Relaxed surfaces of HgSn2As2Ge12 (P-3m1)

Miller indices refer to the conventional cell with roughly a = 4.0 Å, c = 28.9 Å. A slab's termination, or an adsorbate's site, needn't be the most stable one. Unless it was free, the lattice is the bulk crystal's, which may come from another functional.

A (10-11) slab (12 As, 72 Ge, 6 Hg and 12 Sn atoms), relaxed in r2SCAN+rVV10 with the first 40 atoms held:
102
Lattice="8.0329 0 0 2.0082 29.3603 0 0 0 24.6415" pbc="T T F"
Ge 4.016 8.937 10.542
Ge 8.033 8.937 10.542
Ge 2.008 19.599 10.646
Ge 6.025 19.599 10.646
Hg 4.016 28.948 10.594
Hg 8.033 28.948 10.594
Ge 2.008 22.034 10.937
Ge 6.025 22.034 10.937
As 2.008 3.138 11.017
As 6.025 3.138 11.017
Ge 2.008 5.569 11.307
Ge 6.025 5.569 11.307
Ge 4.016 16.221 11.411
Ge 8.033 16.221 11.411
Ge 4.016 18.655 11.701
Ge 8.033 18.655 11.701
Sn 4.016 1.618 12.004
Sn 8.033 1.618 12.004
Ge 2.008 12.845 12.176
Ge 6.025 12.845 12.176
Ge 2.008 15.279 12.466
Ge 6.025 15.279 12.466
Sn 4.016 26.506 12.638
Sn 8.033 26.506 12.638
Ge 4.016 9.469 12.94
Ge 8.033 9.469 12.94
Ge 4.016 11.903 13.231
Ge 8.033 11.903 13.231
Ge 2.008 22.555 13.334
Ge 6.025 22.555 13.334
As 2.008 24.986 13.624
As 6.025 24.986 13.624
Ge 2.008 6.09 13.705
Ge 6.025 6.09 13.705
Ge 2.008 8.525 13.995
Ge 6.025 8.525 13.995
Hg 2.008 28.536 14.048
Hg 6.025 28.536 14.048
Ge 4.016 19.187 14.1
Ge 8.033 19.187 14.1
As 3.981 3.539 7.089
As 8.077 3.546 7.08
Ge 3.338 22.569 7.407
Ge 8.712 22.571 7.409
Hg 7.994 28.846 7.449
Ge 2.007 16.393 7.668
Ge 6.024 16.561 7.657
Ge 3.921 20.253 7.791
Ge 8.125 20.259 7.793
Ge 4.799 5.473 8.177
Ge 7.251 5.466 8.185
Ge 2.005 18.804 8.215
Ge 6.024 19.024 8.218
Sn 6.033 2.435 8.38
Sn 2.008 2.28 8.47
Ge 4.035 15.791 8.949
Ge 8.013 15.79 8.95
Sn 2.042 26.913 9.053
Sn 6.004 26.919 9.11
Ge 2.008 9.635 9.229
Ge 6.025 9.613 9.232
Ge 4.035 13.364 9.231
Ge 8.014 13.364 9.231
Ge 6.024 12.046 9.76
Ge 2.008 12.085 9.756
Ge 3.992 22.897 9.805
Ge 8.06 22.928 9.805
As 8.045 25.442 10.147
As 4.015 25.379 10.167
Ge 4.018 6.497 10.262
Ge 8.031 6.498 10.265
Ge 4.014 21.627 14.38
Ge 8.035 21.626 14.376
As 4.018 2.745 14.474
As 8.02 2.683 14.494
Ge 4.041 5.227 14.836
Ge 8.006 5.196 14.836
Ge 6.025 16.039 14.886
Ge 2.009 16.078 14.882
Ge 3.998 14.76 15.41
Ge 8.052 14.76 15.41
Ge 2.008 18.511 15.409
Ge 6.025 18.489 15.413
Sn 2.029 1.205 15.531
Sn 5.99 1.211 15.589
Ge 3.998 12.333 15.692
Ge 8.053 12.334 15.692
Sn 6.025 25.844 16.172
Sn 2 25.689 16.262
Ge 2.009 9.1 16.423
Ge 6.028 9.32 16.426
Ge 3.234 22.651 16.465
Ge 8.814 22.658 16.456
Ge 7.941 7.865 16.849
Ge 4.112 7.871 16.851
Ge 2.008 11.563 16.984
Ge 6.026 11.732 16.974
Ge 4.695 5.555 17.235
Ge 7.354 5.553 17.233
Hg 2.047 28.639 17.192
As 4.052 24.585 17.552
As 7.989 24.578 17.562

A (10-14) slab (8 As, 48 Ge, 4 Hg and 8 Sn atoms), relaxed in r2SCAN+rVV10 with the first 27 atoms held:
68
Lattice="4.0164 0 0 0 32.3034 0 0 0 26.5427" pbc="T T F"
Ge 0 4.112 10.992
Ge 0 31.747 11.334
Ge 2.008 7.555 11.35
Ge 2.008 2.88 11.689
Ge 0 10.998 11.709
Hg 2.008 24.813 11.878
Ge 0 6.324 12.048
Ge 2.008 14.442 12.068
Ge 2.008 9.767 12.406
Ge 0 17.878 12.423
Ge 0 13.21 12.765
Sn 2.008 21.844 13.031
Ge 2.008 16.656 13.124
As 2.008 28.04 13.418
As 0 20.087 13.477
Ge 0 31.471 13.771
Sn 0 26.284 13.865
Ge 2.008 2.614 14.131
Ge 0 6.057 14.489
Ge 2.008 30.249 14.473
Ge 0 1.381 14.828
Ge 2.008 9.499 14.848
Hg 0 23.315 15.017
Ge 2.008 4.826 15.187
Ge 0 12.944 15.207
Ge 0 8.269 15.545
Ge 2.008 16.38 15.562
As 2.008 31.066 6.808
Ge 0 2.029 7.128
As 0 24.33 7.495
Hg 0 26.852 7.738
Sn 0 29.639 7.724
Ge 0 9.009 7.811
Ge 2.008 0.897 8.103
Ge 2.008 5.571 8.405
Ge 0 4.157 8.464
Ge 0 15.973 8.555
Ge 2.008 7.966 8.894
Ge 2.008 12.534 9.132
Ge 0 11.123 9.192
Ge 2.008 14.929 9.622
Ge 2.008 19.429 9.552
Ge 0 18.086 9.922
Sn 0 23.583 9.987
As 2.008 21.719 10.24
As 0 29.544 10.364
Ge 2.008 0.654 10.571
Sn 2.008 27.808 10.726
Ge 2.008 11.714 15.902
Ge 0 15.154 16.252
Sn 0 20.156 16.299
As 0 26.502 16.57
As 2.008 18.408 16.884
Ge 2.008 30.021 16.949
Sn 2.008 24.703 17.019
Ge 0 0.92 17.279
Ge 0 28.731 17.614
Ge 2.008 4.735 17.714
Ge 0 3.319 17.772
Ge 0 7.903 18.003
Ge 2.008 32.134 18.279
Ge 2.008 11.731 18.43
Ge 0 10.317 18.468
Hg 2.008 21.658 18.544
Ge 0 15.189 18.696
Ge 2.008 6.86 19.085
Sn 2.008 17.168 19.363
Ge 2.008 13.935 19.762
